Relaxed surfaces of Zr5Al3N (P63/mcm)

Miller indices refer to the conventional cell with roughly a = 8.1 Å, c = 5.5 Å. A slab's termination, or an adsorbate's site, needn't be the most stable one. Unless it was free, the lattice is the bulk crystal's, which may come from another functional.

A (10-10) slab (12 Al, 4 N and 20 Zr atoms), relaxed in LDA with the first 12 atoms held:
36
Lattice="5.5003 0 0 0 8.1246 0 0 0 27.7019" pbc="T T F"
Zr 4.125 3.159 11.898
Zr 1.375 4.966 11.898
Zr 0 0 12.678
Zr 2.75 0 12.678
Al 1.375 2.427 13.166
Al 4.125 5.698 13.166
Al 4.125 1.636 14.536
Al 1.375 6.489 14.536
Zr 0 4.062 15.024
Zr 2.75 4.062 15.024
Zr 1.375 0.903 15.804
Zr 4.125 7.221 15.804
Al 1.375 2.455 7.464
Al 4.125 5.67 7.464
Zr 0 0 7.989
Zr 2.75 0 7.989
Zr 4.125 3.149 8.789
Zr 1.375 4.976 8.789
Al 4.125 0.791 10.319
Zr 1.375 2.25 10.321
N 0 4.062 10.33
N 2.75 4.062 10.33
Zr 4.125 5.874 10.321
Al 1.375 7.334 10.319
N 0 0 17.372
N 2.75 0 17.372
Zr 4.125 1.812 17.381
Al 1.375 3.272 17.383
Al 4.125 4.853 17.383
Zr 1.375 6.313 17.381
Zr 1.375 0.913 18.913
Zr 4.125 7.211 18.913
Zr 0 4.062 19.713
Zr 2.75 4.062 19.713
Al 4.125 1.608 20.238
Al 1.375 6.517 20.238

A (11-22) slab (30 Al, 10 N and 50 Zr atoms), relaxed in LDA with the first 24 atoms held:
90
Lattice="9.8114 0 0 0 14.0722 0 0 0 25.4998" pbc="T T F"
Zr 1.239 5.471 11.105
Zr 1.239 8.601 11.105
Al 6.051 7.036 11.168
Al 9.647 0 12.055
Zr 4.648 1.565 12.118
Zr 4.648 12.507 12.118
Al 8.948 4.203 12.528
Al 8.948 9.869 12.528
Zr 8.806 7.036 12.624
N 6.167 0 12.75
Zr 1.261 2.345 12.75
Zr 6.167 4.691 12.75
N 1.261 7.036 12.75
Zr 6.167 9.381 12.75
Zr 1.261 11.727 12.75
Zr 3.529 7.036 12.876
Al 3.387 4.203 12.972
Al 3.387 9.869 12.972
Al 2.687 0 13.445
Zr 7.686 1.565 13.382
Zr 7.686 12.507 13.382
Al 6.283 7.036 14.332
Zr 1.284 5.471 14.395
Zr 1.284 8.601 14.395
Al 6.582 0 7.627
Zr 1.654 1.586 7.913
Zr 1.654 12.486 7.913
Zr 8.034 2.286 8.067
Al 5.925 4.093 8.144
Zr 3.056 4.533 8.084
Zr 3.056 9.539 8.084
Al 5.925 9.979 8.144
Zr 8.034 11.786 8.067
N 3.059 0 8.21
Zr 5.864 7.036 8.295
Al 0.354 4.177 8.439
Zr 0.17 7.036 8.399
N 7.875 7.036 8.446
Al 0.354 9.895 8.439
Al 9.369 0 8.93
Zr 4.56 1.526 8.907
Zr 4.56 12.546 8.907
Al 3.008 7.036 9.391
Zr 8.003 5.399 9.919
Zr 8.003 8.673 9.919
Al 2.494 2.874 10.274
Al 2.494 11.198 10.274
Zr 4.508 4.838 10.422
Zr 4.508 9.234 10.422
Zr 2.322 0 10.479
N 4.587 0 10.499
Zr 9.475 2.347 10.473
N 9.528 7.036 10.497
Zr 9.475 11.725 10.473
Zr 6.889 0 10.618
Al 6.671 2.855 10.568
Al 6.671 11.217 10.568
Zr 5.445 0 14.882
Al 5.663 2.855 14.932
Al 5.663 11.217 14.932
Zr 0.201 0 15.02
N 7.747 0 15.001
Zr 2.859 2.347 15.027
N 2.807 7.036 15.003
Zr 2.859 11.725 15.027
Zr 7.827 4.838 15.077
Zr 7.827 9.234 15.077
Al 0.029 2.874 15.226
Al 0.029 11.198 15.226
Zr 4.331 5.399 15.581
Zr 4.331 8.673 15.581
Al 9.326 7.036 16.109
Al 2.965 0 16.57
Zr 7.774 1.526 16.593
Zr 7.774 12.546 16.593
Al 2.169 4.177 17.061
Zr 2.353 7.036 17.101
N 4.459 7.036 17.054
Al 2.169 9.895 17.061
Zr 6.47 7.036 17.205
N 9.275 0 17.289
Zr 4.3 2.286 17.433
Al 6.409 4.093 17.356
Zr 9.278 4.533 17.416
Zr 9.278 9.539 17.416
Al 6.409 9.979 17.356
Zr 4.3 11.786 17.433
Zr 0.869 1.586 17.587
Zr 0.869 12.486 17.587
Al 5.752 0 17.873

A (0001) slab (12 Al, 4 N and 20 Zr atoms), relaxed in LDA with the first 15 atoms held:
36
Lattice="8.1246 0 0 -4.0623 7.0361 0 0 0 26.0007" pbc="T T F"
Al 3.271 0 11.625
Zr 6.318 0 11.625
Zr 0.903 1.565 11.625
Al -1.636 2.833 11.625
Al 2.427 4.203 11.625
Zr -3.159 5.471 11.625
N 0 0 13
Zr 4.062 2.345 13
Zr 0 4.691 13
Zr 1.807 0 14.375
Al 4.853 0 14.375
Zr -0.903 1.565 14.375
Al 1.636 2.833 14.375
Al -2.427 4.203 14.375
Zr 3.159 5.471 14.375
Zr 4.062 2.345 7.538
Zr 0 4.691 7.538
Al 4.894 0 8.804
Al 1.615 2.798 8.804
Al -2.447 4.238 8.804
Zr 1.94 0 9.096
Zr -0.97 1.68 9.096
Zr 3.092 5.356 9.096
N 0 0 10.154
Zr 4.062 2.345 10.15
Zr 0 4.691 10.15
N 0 0 15.643
Zr 4.062 2.345 15.902
Zr 0 4.691 15.902
Zr 6.373 0 17.048
Zr 0.876 1.517 17.048
Zr -3.187 5.52 17.048
Al 3.312 0 17.087
Al -1.656 2.868 17.087
Al 2.407 4.168 17.087
N 0 0 18.13

A (10-11) slab (18 Al, 6 N and 30 Zr atoms), relaxed in LDA with the first 20 atoms held:
54
Lattice="8.1246 0 0 4.0623 8.9309 0 0 0 27.4584" pbc="T T F"
Al 6.489 8.16 11.292
Zr 7.221 3.002 11.833
N 8.125 5.081 11.953
Zr 9.028 7.161 12.073
Al 1.636 2.003 12.614
Zr 4.062 8.623 12.675
Al 3.271 5.928 13.036
Zr 6.318 5.928 13.036
Zr 4.062 3.234 13.397
Al 5.698 0.923 13.458
Zr 9.028 4.695 14
N 8.125 6.775 14.12
Zr 7.221 8.855 14.239
Zr 8.125 1.386 14.842
Al 6.489 3.696 14.781
Al 4.853 7.622 15.203
Zr 9.932 7.622 15.203
Al 2.427 2.617 15.625
Zr 4.062 4.927 15.564
Zr 7.221 6.389 16.167
N 7.89 1.749 7.794
Zr 11.373 8.733 7.833
Zr 8.888 3.592 7.919
Zr 4.263 5.179 8.305
Al 5.773 7.685 8.51
Al 3.278 2.566 8.704
Al 9.781 6.304 8.848
Zr 6.22 2.579 8.904
Zr 8.322 8.711 9.01
Zr 0.93 1.312 9.781
N 8.108 3.399 9.842
Zr 7.188 5.49 9.962
Zr 3.926 6.922 10.437
Al 6.485 0.372 10.551
Al 4.804 4.265 10.876
Zr 9.935 4.257 10.888
Zr 4.052 1.514 11.212
Zr 5.003 1.608 16.285
N 8.108 8.481 16.275
Zr 8.165 3.109 17.016
Al 9.77 5.434 17.064
Al 7.369 0.331 17.321
Zr 2.28 0.409 17.404
Al 5.689 4.216 17.69
Zr 4.201 6.616 17.848
Zr 9.02 8.088 18.236
N 4.115 1.25 18.421
Zr 3.12 3.196 18.384
Zr 5.953 1.88 19.238
Zr 7.916 4.791 19.201
Al 6.493 7.193 19.234
Al 8.86 2.005 19.49
Al 10.425 5.802 19.707
Zr 3.795 8.344 19.868

A (10-12) slab (30 Al, 10 N and 50 Zr atoms), relaxed in LDA:
90
Lattice="8.1246 0 0 0 15.109 0 0 0 27.8073" pbc="T T F"
N 0.058 1.103 7.853
Al 5.72 11.686 7.923
Al 6.48 4.141 7.977
Zr 0.877 2.908 8.341
Zr 0.123 6.185 8.279
Zr 3.899 13.762 8.312
Zr 3.184 10.616 8.514
Al 0.902 8.92 8.555
Zr 6.409 1.444 8.813
Al 3.377 1.542 8.866
Zr 3.885 4.25 8.93
Zr 5.99 9.117 9.117
Zr 0.139 11.466 9.207
Zr 0.936 0.038 9.385
Al 6.499 13.761 9.476
Al 5.727 6.302 9.655
Zr 3.111 7.531 9.661
N 4.051 9.482 10.075
N 0.01 2.014 10.179
Al 1.644 5.142 10.347
Al 2.373 12.705 10.382
Zr 7.236 3.983 10.828
Zr 8.076 7.415 10.806
Zr 4.245 14.783 10.807
Zr 4.942 11.524 10.865
Al 4.806 2.494 11.067
Zr 1.827 2.519 11.379
Zr 2.189 10.029 11.412
Al 7.324 10.073 11.501
Zr 4.114 5.137 11.724
Zr 7.937 12.795 11.676
Zr 7.22 1.049 11.903
Zr 4.945 8.568 11.993
Al 1.68 14.919 12.272
Al 2.409 7.359 12.438
N 8.118 3.009 12.649
N 4.005 10.533 12.63
Al 6.472 6.147 12.875
Al 5.633 13.698 12.95
Zr 3.094 12.513 13.322
Zr 4.072 0.884 13.35
Zr 0.905 4.968 13.356
Zr 0.008 8.319 13.568
Al 3.253 3.504 13.904
Zr 6.3 3.504 13.904
Al 0.67 11.059 13.904
Zr 5.804 11.059 13.904
Zr 0.008 13.798 14.239
Zr 0.905 2.04 14.451
Zr 4.072 6.124 14.457
Zr 3.094 9.604 14.485
Al 6.472 0.862 14.933
Al 5.633 8.419 14.857
N 8.118 4 15.158
N 4.005 11.585 15.178
Al 2.409 14.758 15.369
Al 1.68 7.199 15.535
Zr 4.945 13.549 15.815
Zr 7.22 5.959 15.904
Zr 4.114 1.871 16.083
Zr 7.937 9.322 16.131
Al 7.324 12.044 16.306
Zr 1.827 4.489 16.429
Zr 2.189 12.088 16.395
Al 4.806 4.514 16.74
Zr 4.942 10.593 16.943
Zr 7.236 3.025 16.98
Zr 4.245 7.334 17
Zr 8.076 14.702 17.001
Al 2.373 9.412 17.426
Al 1.644 1.867 17.46
N 0.01 4.995 17.628
N 4.051 12.636 17.733
Zr 3.111 14.586 18.147
Al 5.727 0.706 18.153
Al 6.499 8.356 18.331
Zr 0.936 6.97 18.423
Zr 0.139 10.651 18.6
Zr 5.99 13 18.691
Zr 3.885 2.759 18.877
Al 3.377 5.466 18.942
Zr 6.409 5.564 18.995
Zr 3.184 11.501 19.293
Al 0.902 13.197 19.252
Zr 0.123 0.823 19.528
Zr 0.877 4.101 19.466
Zr 3.899 8.355 19.495
Al 6.48 2.868 19.83
Al 5.72 10.431 19.884
N 0.058 5.906 19.955

A (11-21) slab (24 Al, 8 N and 40 Zr atoms), relaxed in LDA with the first 26 atoms held:
72
Lattice="9.8114 0 0 -0.2804 9.8074 0 0 0 27.1637" pbc="T T F"
Zr 9.228 9.495 11.855
Al 7.406 1.589 11.993
Al 1.377 7.448 11.993
Al 1.845 1.898 12.311
Zr 4.625 1.394 12.492
Zr 1.261 4.663 12.492
N 7.709 7.932 12.492
Al 4.042 4.159 12.672
Al 8.292 4.468 12.99
Al 4.229 8.417 12.99
Zr 6.19 6.369 13.128
Zr 9.228 7.25 14.035
Zr 6.983 9.431 14.035
Zr 6.167 2.981 14.126
Zr 2.803 6.25 14.126
N 9.251 9.519 14.126
Zr 9.554 1.98 14.216
Zr 1.706 9.606 14.216
Zr 2.78 2.861 15.123
Al 4.741 0.814 15.261
Al 0.678 4.762 15.261
Al 4.928 5.071 15.579
N 1.261 1.298 15.759
Zr 7.709 4.567 15.759
Zr 4.345 7.836 15.759
Al 7.125 7.332 15.94
N 3.16 3.251 7.571
Zr 9.575 6.249 7.688
Zr 5.973 9.749 7.688
Zr 3.287 1.102 7.816
Zr 1.008 3.318 7.816
Zr 5.354 3.311 7.868
Zr 3.157 5.447 7.868
Al 8.025 4.193 8.56
Al 3.962 8.141 8.56
Zr 6.169 6.348 8.718
Al 8.2 8.438 8.885
Zr 8.043 1.39 9.189
Zr 1.16 8.08 9.189
N 4.631 4.765 9.284
Al 1.07 1.101 9.494
Al 5.32 1.394 9.822
Al 1.241 5.357 9.822
Zr 3.142 3.233 10.03
Zr 9.5 3.155 10.781
Zr 6.183 4.085 10.825
Zr 3.906 6.297 10.825
Zr 2.882 9.587 10.781
N 6.169 6.348 10.875
Zr 8.465 6.444 10.94
Zr 6.199 8.646 10.94
Al 7.628 1.794 16.36
Al 1.575 7.676 16.36
Zr 9.262 9.53 16.393
Zr 2.738 0.603 17.254
Zr 0.524 2.754 17.254
N 2.804 2.886 17.324
Zr 5.115 2.888 17.433
Zr 2.741 5.196 17.433
Zr 9.268 6.151 17.413
Zr 5.884 9.44 17.413
Zr 5.732 5.899 18.246
Al 7.848 3.828 18.473
Al 3.602 7.955 18.473
N 4.35 4.476 18.788
Al 7.946 8.176 18.786
Zr 7.68 1.113 19.123
Zr 0.893 7.709 19.123
Al 0.655 0.674 19.175
Al 4.618 0.704 19.422
Zr 2.993 3.079 19.427
Al 0.571 4.637 19.422

A (21-32) slab (36 Al, 12 N and 60 Zr atoms), relaxed in LDA with the first 40 atoms held:
108
Lattice="9.8114 0 0 3.6443 16.7633 0 0 0 25.8333" pbc="T T F"
Zr 8.55 6.919 10.686
Zr 10.372 15.301 10.686
Zr 10.092 1.744 11.324
Zr 11.914 10.125 11.324
Zr 3.667 2.743 11.43
Al 9.133 9.596 11.402
Al 11.798 12.954 11.377
Zr 3.947 14.989 11.641
Al 4.883 9.837 11.775
Zr 5.911 4.882 11.855
N 3.644 4.95 11.961
N 5.466 13.332 11.961
Al 2.406 0.064 12.147
Zr 1.377 5.019 12.066
Zr 6.985 11.675 12.28
Al 7.966 0.305 12.519
Zr 3.622 7.158 12.491
Al 8.946 13.71 12.544
Zr 7.008 8.157 12.598
Zr 8.83 16.538 12.598
Zr 8.55 2.981 13.235
Zr 10.372 11.363 13.235
Al 5.77 2.452 13.314
Al 8.434 5.81 13.289
Zr 3.947 12.362 13.342
Zr 10.395 7.845 13.553
Al 1.519 2.693 13.686
Zr 6.192 14.501 13.767
N 2.103 6.188 13.873
N 3.925 14.569 13.873
Zr 11.469 14.638 13.978
Al 2.686 9.683 14.059
Zr 3.622 4.531 14.192
Zr 0.258 0.014 14.403
Al 8.247 9.924 14.431
Zr 3.644 1.013 14.51
Al 5.582 6.566 14.456
Zr 5.466 9.394 14.51
Zr 7.008 4.219 15.147
Zr 8.83 12.601 15.147
Zr 5.042 7.596 7.567
Zr 7.309 16.073 7.581
Al 4.793 10.765 7.723
Al 2.16 7.225 7.818
Zr 6.519 0.376 7.953
Zr 7.224 12.342 7.986
N 6.65 2.547 8.114
Al 7.784 7.341 8.053
Zr 8.779 2.518 8.318
Al 9.283 14.316 8.272
Zr 4.459 2.575 8.397
N 8.548 10.807 8.362
Al 5.115 14.493 8.512
Zr 9.892 9.271 8.609
Zr 9.973 5.518 8.681
Zr 6.641 4.699 8.762
Al 12.038 11.38 8.812
Zr 12.144 14.184 8.75
Zr 1.766 0.385 9.308
Al 1.718 3.276 9.356
Zr 3.678 8.92 9.403
Al 8.761 0.059 9.583
Zr 6.937 9.848 9.554
Zr 3.642 5.398 9.776
Al 4.503 0.28 9.973
Zr 9.344 12.045 10.026
N 5.18 3.722 10.068
N 7.044 12.106 10.107
Al 5.772 7.208 10.201
Zr 4.745 12.203 10.214
Zr 6.674 2.062 10.506
Al 11.319 7.391 10.508
Zr 7.009 14.324 10.599
Al 8.616 4.124 10.675
Zr 10.371 5.196 15.234
Al 8.764 15.395 15.158
Zr 7.062 0.694 15.327
Al 6.061 12.129 15.326
Zr 2.824 7.317 15.619
Al 11.608 12.311 15.632
N 10.336 7.414 15.727
Zr 8.036 7.475 15.807
N 12.201 15.798 15.765
Al 9.233 2.476 15.86
Zr 3.926 14.121 16.058
Al 4.975 2.697 16.25
Zr 10.443 9.672 16.279
Zr 3.891 10.599 16.43
Zr 2.158 2.372 16.525
Al 5.851 16.244 16.477
Al 5.342 8.14 17.021
Zr 5.236 5.336 17.083
Zr 10.74 14.821 17.072
Zr 7.489 10.248 17.224
Zr 7.407 14.002 17.152
Al 2.454 5.027 17.321
Zr 9.277 0.182 17.436
Zr 4.957 0.239 17.515
N 8.832 8.712 17.471
Al 8.097 5.204 17.562
N 7.086 0.21 17.719
Zr 10.156 7.178 17.847
Al 9.596 12.179 17.781
Zr 7.217 2.38 17.88
Al 5.409 12.295 18.015
Al 2.776 8.755 18.11
Zr 10.071 3.447 18.253
Zr 12.338 11.924 18.266

A (21-31) slab (30 Al, 10 N and 50 Zr atoms), relaxed in LDA with the first 29 atoms held:
90
Lattice="9.8114 0 0 2.8032 13.3853 0 0 0 26.6058" pbc="T T F"
Al 5.209 2.574 11.224
Al 11.376 13.302 11.192
Zr 9.228 11.047 11.29
Zr 4.345 12.857 11.49
Zr 6.144 5.527 11.558
Zr 9.531 4.579 11.889
Al 11.189 9.095 11.923
N 7.709 9.687 12.288
Zr 3.084 1.409 12.688
Al 4.229 10.278 12.654
Zr 6.47 0.461 13.019
Zr 11.073 6.517 13.087
Zr 6.19 8.326 13.287
Al 7.406 3.414 13.353
Al 4.042 6.072 13.385
Zr 6.983 11.517 13.42
N 9.251 11.624 13.486
Al 1.845 3.791 13.586
Al 8.292 6.449 13.618
Zr 11.518 11.731 13.552
Zr 9.508 1.536 13.684
Zr 4.625 3.346 13.885
Zr 9.228 9.402 13.952
Zr 2.803 8.454 14.284
Al 4.461 12.97 14.317
N 7.989 0.176 14.683
Al 4.51 0.767 15.048
Zr 6.167 5.284 15.082
Zr 9.554 4.336 15.413
Al 7.946 3.011 7.925
Zr 9.567 6.967 7.939
N 1.353 1.985 8.244
Zr 7.747 12.11 8.34
Zr 3.214 6.256 8.434
Al 4.212 9.15 8.51
Zr 9.789 0.677 8.744
Zr 1.03 3.939 8.694
N 3.207 4.026 8.688
Al 10.521 11.837 8.706
Al 8.357 9.406 8.782
Al 5.001 12.064 8.84
Zr 5.363 4.088 8.897
Zr 11.126 8.998 9.017
Zr 3.172 1.771 9.124
Zr 6.238 7.258 9.052
Zr 6.421 0.873 9.259
Al 8.127 5.201 9.458
N 4.662 5.898 9.952
Al 10.997 6.495 10.285
Zr 2.841 10.872 10.288
Zr 6.23 9.998 10.632
Zr 7.987 2.615 10.696
Al 7.149 12.976 10.882
Al 1.051 2.284 11.019
Zr 3.129 4.508 10.991
Zr 3.915 7.719 11.08
N 6.199 7.752 11.142
Zr 8.489 7.864 11.159
Zr 4.427 10.325 15.47
Al 10.505 7.276 15.746
Zr 9.303 12.209 15.721
Zr 7.222 2.003 15.804
N 9.515 2.122 15.837
Zr 1.982 2.16 15.9
Al 7.245 10.057 15.87
Zr 2.772 5.36 15.973
Al 4.809 7.548 16.004
Al 11.403 10.309 16.112
Zr 7.703 7.303 16.253
Zr 12.289 13.26 16.358
Al 4.685 3.355 16.667
Zr 5.785 12.379 16.716
N 1.262 4.015 17.029
Al 7.619 4.707 17.498
Zr 9.322 8.98 17.682
Zr 2.68 8.06 17.76
Zr 9.499 2.657 17.924
Zr 4.642 0.826 17.956
Zr 10.341 5.805 18.101
Al 3.589 10.992 18.085
Al 7.411 0.569 18.231
Zr 4.896 5.877 18.2
Zr 5.83 9.1 18.151
N 2.741 5.927 18.347
Al 7.826 11.287 18.284
Al 1.735 0.79 18.485
Zr 2.706 3.673 18.558
Zr 10.62 11.219 18.619
Zr 6.102 3.002 19
Al 7.573 6.91 19.03

A (21-30) slab (24 Al, 8 N and 40 Zr atoms), relaxed in LDA:
72
Lattice="5.5003 0 0 0 21.4957 0 0 0 27.2612" pbc="T T F"
Al 4.125 17.887 7.499
Zr 4.125 15.156 8.027
Al 4.125 12.408 8.391
Zr 1.375 16.866 8.54
Zr 2.752 19.972 8.834
Zr 5.499 19.972 8.834
Zr 1.375 13.714 9.068
Al 1.375 0.957 9.155
N 0.009 15.428 9.655
N 2.741 15.428 9.655
Al 4.125 3.86 10.108
Al 4.125 8.303 10.142
Zr 4.125 17.15 10.291
Zr 2.81 10.843 10.37
Zr 5.44 10.843 10.37
Zr 4.125 1.142 10.659
Zr 4.125 14.012 10.826
Al 1.375 18.485 10.775
Zr 1.375 2.87 11.23
Zr 2.808 6.062 11.328
Zr 5.443 6.062 11.328
Al 4.125 19.952 11.302
Zr 1.375 15.726 11.439
Al 1.375 8.583 11.592
Al 1.375 12.881 11.724
Zr 1.375 21.317 11.805
N 2.753 1.526 12.414
N 5.498 1.526 12.414
Al 4.125 11.678 12.714
Al 4.125 15.993 12.851
Zr 4.125 3.239 12.971
Zr 4.125 8.854 13.086
Zr 0.009 18.433 13.248
Zr 2.742 18.433 13.248
Al 1.375 4.674 13.414
Zr 4.125 0.159 13.604
Zr 1.375 10.589 13.657
Al 4.125 6.074 13.847
Zr 2.759 13.811 14.014
Zr 5.492 13.811 14.014
Zr 1.375 1.894 14.175
Zr 1.375 7.509 14.29
Al 1.375 16.251 14.41
Al 1.375 20.565 14.547
N 0.003 9.221 14.847
N 2.748 9.221 14.847
Zr 4.125 10.926 15.456
Al 4.125 19.362 15.538
Al 4.125 2.165 15.669
Zr 4.125 16.518 15.822
Zr 0.058 4.686 15.933
Zr 2.692 4.686 15.933
Zr 4.125 7.878 16.031
Al 1.375 12.292 15.959
Zr 1.375 18.231 16.435
Al 4.125 13.758 16.486
Zr 1.375 9.606 16.602
Zr 0.06 21.401 16.892
Zr 2.69 21.401 16.892
Zr 1.375 15.093 16.97
Al 1.375 2.445 17.119
Al 1.375 6.888 17.153
N 2.76 16.815 17.606
N 5.491 16.815 17.606
Al 4.125 9.791 18.106
Zr 4.125 18.53 18.193
Zr 0.002 12.271 18.428
Zr 2.748 12.271 18.428
Zr 4.125 15.377 18.721
Al 1.375 19.836 18.87
Zr 1.375 17.088 19.234
Al 1.375 14.357 19.762

A (21-31) slab (60 Al, 20 N and 100 Zr atoms), relaxed in LDA with the first 54 atoms held:
180
Lattice="13.6757 0 0 -4.0222 19.2061 0 0 0 26.9712" pbc="T T F"
Zr 11.463 7.986 11.49
Zr 9.452 17.589 11.49
Zr 4.658 4.722 11.558
Zr 2.647 14.325 11.558
Al 9.185 0.516 11.923
Zr 4.424 1.213 11.889
Al 7.173 10.119 11.923
Zr 2.413 10.816 11.889
N 9.05 4.043 12.288
N 7.039 13.646 12.288
Zr 0 6.874 12.688
Al 8.916 7.57 12.654
Zr -2.011 16.477 12.688
Al 6.905 17.173 12.654
Zr -0.234 3.365 13.019
Zr -2.245 12.968 13.019
Zr 6.637 0.101 13.087
Zr 4.626 9.704 13.087
Zr 7.407 5.251 13.287
Zr 5.396 14.854 13.287
Al 2.848 3.054 13.353
Zr 10.693 5.129 13.42
Al 4.76 6.892 13.385
Al 0.837 12.657 13.353
Zr 8.682 14.732 13.42
Al 2.749 16.495 13.385
N 11.262 2.931 13.486
N 9.251 12.535 13.486
Zr 11.832 0.734 13.552
Al 6.001 2.809 13.618
Al 2.078 8.574 13.586
Zr 9.821 10.337 13.552
Al 3.99 12.412 13.618
Al 0.067 18.177 13.586
Zr 1.442 0.612 13.684
Zr -0.569 10.215 13.684
Zr 2.212 5.762 13.885
Zr 0.201 15.365 13.885
Zr 9.083 2.498 13.952
Zr 7.072 12.101 13.952
Al 11.598 7.896 14.317
Zr 6.838 8.592 14.284
Al 9.587 17.499 14.317
Zr 4.827 18.195 14.284
N -0.201 1.82 14.683
N -2.212 11.423 14.683
Al -0.336 5.347 15.048
Al -2.347 14.95 15.048
Zr 4.424 4.65 15.082
Zr 2.413 14.253 15.082
Zr 4.191 1.141 15.413
Zr 2.18 10.744 15.413
Zr 9.05 7.48 15.481
Zr 7.039 17.083 15.481
Zr 6.725 1.647 7.938
Al 2.53 2.453 7.928
Al 0.571 11.859 7.933
Zr 4.675 11.221 7.968
Zr 9.384 13.957 8.339
N -1.811 18.272 8.25
Zr 11.378 4.473 8.359
Zr 4.707 7.759 8.412
Zr 2.733 17.344 8.431
Al 7.732 7.395 8.489
Al 5.747 16.965 8.48
N 2.477 7.332 8.629
Al 11.733 1.712 8.698
Al 9.885 11.195 8.684
Al 6.789 12.997 8.742
N 0.568 16.878 8.685
Zr 0.035 19.003 8.692
Zr 0.649 0.148 8.751
Al 8.842 3.366 8.762
Al 10.98 7.204 8.839
Zr 2.095 9.448 8.788
Zr -1.238 9.713 8.805
Zr 3.055 5.216 8.881
Zr 1.077 14.761 8.887
Al 8.862 16.691 8.862
Zr 9.061 0.585 9.021
Zr 6.33 5.007 9.048
Zr 7.098 10.233 9.007
Zr 4.324 14.593 9.05
Zr -1.616 16.447 9.121
Zr 0.135 3.543 9.223
Zr 0.388 6.844 9.203
Zr -1.836 13.095 9.294
Al 4.707 2.726 9.459
Al 2.705 12.341 9.482
N 4.669 6.272 9.942
N 2.69 15.857 9.954
Zr 7.185 18.607 10.247
Al 6.594 0.169 10.29
Zr 9.208 9.001 10.271
Al 4.611 9.756 10.302
Zr 9.046 5.569 10.613
Zr 7.023 15.157 10.625
Zr 2.124 2.314 10.703
Zr 0.151 11.888 10.715
Al 12.148 5.275 10.877
Al 10.119 14.877 10.852
Zr 3.03 7.477 11.001
Al 0.443 9.019 10.973
Zr 1.03 17.063 10.991
Al -1.563 18.638 11.015
Al 13.196 1.267 11.107
N 6.838 5.135 11.135
Zr 6.328 7.357 11.069
Al 11.227 10.852 11.117
N 4.825 14.732 11.142
Zr 4.328 16.96 11.079
Zr 7.414 2.915 11.161
Al 1.556 5.046 11.214
Zr 5.413 12.514 11.166
Al -0.412 14.621 11.232
Zr 10.671 2.865 11.26
Zr 8.675 12.452 11.253
Al 7.249 0.845 15.739
Zr 11.839 3.014 15.718
Zr 9.842 12.601 15.711
N 2.013 0.734 15.829
Zr 1.425 2.952 15.805
N 0 10.331 15.836
Al 5.281 10.42 15.757
Zr -0.576 12.551 15.811
Al 9.286 4.614 15.854
Zr 0.51 8.109 15.902
Al 7.317 14.199 15.864
Zr -1.512 17.712 15.892
Al 6.395 6.447 15.998
Zr 3.808 7.989 15.97
Al 4.378 16.034 15.956
Zr 1.786 17.609 15.98
Al 10.394 0.589 16.119
Al 8.366 10.191 16.094
Zr 13.49 0.309 16.346
Zr 6.687 3.578 16.257
Zr 4.714 13.152 16.269
Zr 11.467 9.897 16.358
Al 2.227 5.71 16.669
Zr 11.305 6.465 16.7
Al 0.244 15.297 16.681
Zr 9.307 16.065 16.724
N 2.168 9.194 17.029
N 0.126 18.815 17.017
Al 4.133 3.125 17.489
Al 2.13 12.74 17.512
Zr 8.674 2.371 17.677
Zr 6.703 11.923 17.749
Zr 6.45 8.621 17.768
Zr 2.514 0.872 17.921
Zr 0.508 10.459 17.924
Zr -2.223 14.881 17.95
Zr 4.431 18.225 17.85
Zr -0.26 5.233 17.964
Zr 5.761 0.705 18.084
Al 9.534 8.262 18.133
Zr 3.783 10.25 18.09
Al 7.63 17.981 18.109
Al 0.048 2.469 18.229
Zr 8.076 5.753 18.166
Zr 4.743 6.018 18.183
Al -2.004 12.1 18.209
Zr 6.189 15.318 18.22
Al 10.628 4.271 18.287
N 4.361 8.134 18.342
Al 8.78 13.754 18.273
Zr 2.781 15.669 18.279
N 2.248 17.794 18.286
Al -0.894 8.071 18.482
Zr 0.083 17.328 18.54
Al -2.931 17.707 18.491
Zr 11.13 1.509 18.632
Zr 2.131 7.707 18.559
Zr 9.136 10.993 18.613
N 4.627 16.4 18.721
Al 6.267 3.607 19.038
Zr 2.163 4.245 19.003
Al 4.308 13.013 19.043
Zr 0.113 13.819 19.033
